Relaxed point defects in PbZrO3 (Amm2)

Each is one defect in a periodic cell, named by the atoms that it adds and removes. Nearby atoms may have rearranged, and its site needn't be the most stable one. Unless it was free, the lattice is the bulk crystal's, which may come from another functional.

One interstitial Pb atom (O36Pb13Zr12, charge +1, atomic moments summing to 0.7 μB), relaxed in r2SCAN:
61
Lattice="-4.1336 -8.8421 -3.0122 4.1336 -8.8421 3.0122 -4.1336 -2.9474 9.0365" pbc="T T T"
O -4.089 -9.066 -0.585
Pb -1.949 -11.78 -0.338
Zr -2.032 -8.68 -0.316
O -2.194 -7.16 0.916
O -1.768 -4.462 0.96
O -2.148 -13.583 1.318
O -1.898 -9.997 1.336
O 0.055 -6.127 2.419
O 0.026 -12.047 2.539
O -4.102 -11.59 2.493
Zr 2.076 -11.749 2.585
Pb -0.753 -2.87 2.632
Pb -3.869 -14.605 2.745
Zr 2.137 -6.066 2.676
Zr -2.034 -5.94 2.651
Pb 0.149 -14.563 2.767
Zr -2.027 -11.777 2.754
Pb -3.919 -8.979 2.883
Pb -0.042 -8.935 2.921
O -1.947 -15.967 3.795
O 2.286 -7.603 3.89
O -2.198 -7.526 3.901
O -6.416 -10.313 4.046
O -1.96 -4.41 4.018
O -2.332 -13.226 4.117
O -1.849 -10.288 4.081
O 1.993 -10.34 4.063
O 0.064 -14.457 5.305
O -4.078 -9.126 5.353
O 0.032 -8.608 5.369
O -4.07 -14.934 5.519
Zr -1.946 -14.79 5.524
Zr -6.093 -8.945 5.639
Zr 2.089 -8.78 5.637
Zr -2.013 -8.841 5.678
Zr -2.024 -2.905 5.666
Pb -4.028 -17.657 6.031
Pb -8.089 -11.918 5.993
Pb -3.975 -11.888 5.984
Pb -0.137 -11.826 6.014
Pb -3.884 -5.784 5.962
O -1.91 -16.344 6.892
O -2.101 -13.192 6.937
O -6.078 -13.141 6.88
O -1.992 -4.534 6.912
O -1.887 -10.417 6.973
O -6.403 -10.347 7.037
O 1.956 -10.327 7.03
O -6.034 -7.386 7.033
O -2.253 -7.311 6.971
O -4.089 -17.423 8.387
O 0.019 -11.993 8.402
O -4.099 -11.65 8.391
O -4.095 -5.719 8.4
Pb -3.178 -14.83 8.513
Zr -1.958 -5.916 8.516
Zr -2.03 -11.702 8.71
Pb -4.093 -8.658 9.002
O -2.22 -7.464 9.925
O -1.836 -10.219 9.998
O -2.145 -13.266 10.056

O in place of one Pb atom (O37Pb11Zr12, charge +2), loosely relaxed in r2SCAN:
60
Lattice="-4.1336 -8.8421 -3.0122 4.1336 -8.8421 3.0122 -4.1336 -2.9474 9.0365" pbc="T T T"
Zr -2.195 -8.808 -0.458
O -4.175 -9.166 -0.334
O -2.228 -13.203 0.928
O -2.129 -7.226 0.882
O -1.906 -4.424 0.958
O -1.659 -10.235 1.059
O -4.122 -11.532 2.311
Zr 2.117 -11.904 2.445
O 0.022 -6.242 2.385
O 0.028 -12.121 2.458
Zr 2.07 -5.763 2.457
Zr -2.06 -11.843 2.63
Zr -2.049 -5.839 2.61
Pb -0.398 -8.796 2.875
Pb 0.017 -14.614 3.012
Pb -4.192 -8.847 2.974
Pb -0.078 -2.933 2.989
O 2.815 -8.899 3.056
O 2.152 -9.956 3.701
O 2.36 -7.746 3.698
O -2.133 -7.517 3.829
O -1.973 -16.103 3.945
O -1.892 -10.251 3.935
O -6.279 -10.179 3.886
O -2.247 -13.327 3.98
O -1.846 -4.376 3.991
O 0.05 -8.671 5.253
O -4.151 -15.013 5.432
O 0.006 -14.526 5.366
O -4.093 -8.981 5.373
Zr -6.249 -8.93 5.626
Zr -2.106 -14.72 5.7
Zr -2.037 -8.879 5.677
Zr -2.08 -2.98 5.708
Zr 2.064 -8.842 5.812
Pb -4.08 -6.1 5.895
Pb -4.151 -11.797 6.04
Pb -0.089 -11.827 6.03
Pb -0.045 -5.879 6.028
O 1.809 -10.452 6.934
O -5.968 -7.323 6.935
O -2.148 -7.249 6.891
O -1.852 -16.27 6.966
O -2.251 -13.167 6.993
O -1.817 -10.407 6.953
O -6.213 -10.341 7.032
O -1.747 -4.457 7.028
O -5.884 -13.256 7.107
O -4.116 -5.693 8.237
O -4.13 -17.425 8.323
O 0.016 -12.092 8.408
O -4.087 -11.49 8.401
Zr -2.037 -11.789 8.737
Zr -2.123 -5.796 8.68
Pb -4.21 -14.547 8.899
Pb -4.225 -9.069 8.909
Pb 0.03 -8.805 8.944
O -1.909 -10.114 9.853
O -2.42 -13.349 9.972
O -2.307 -7.364 10.015
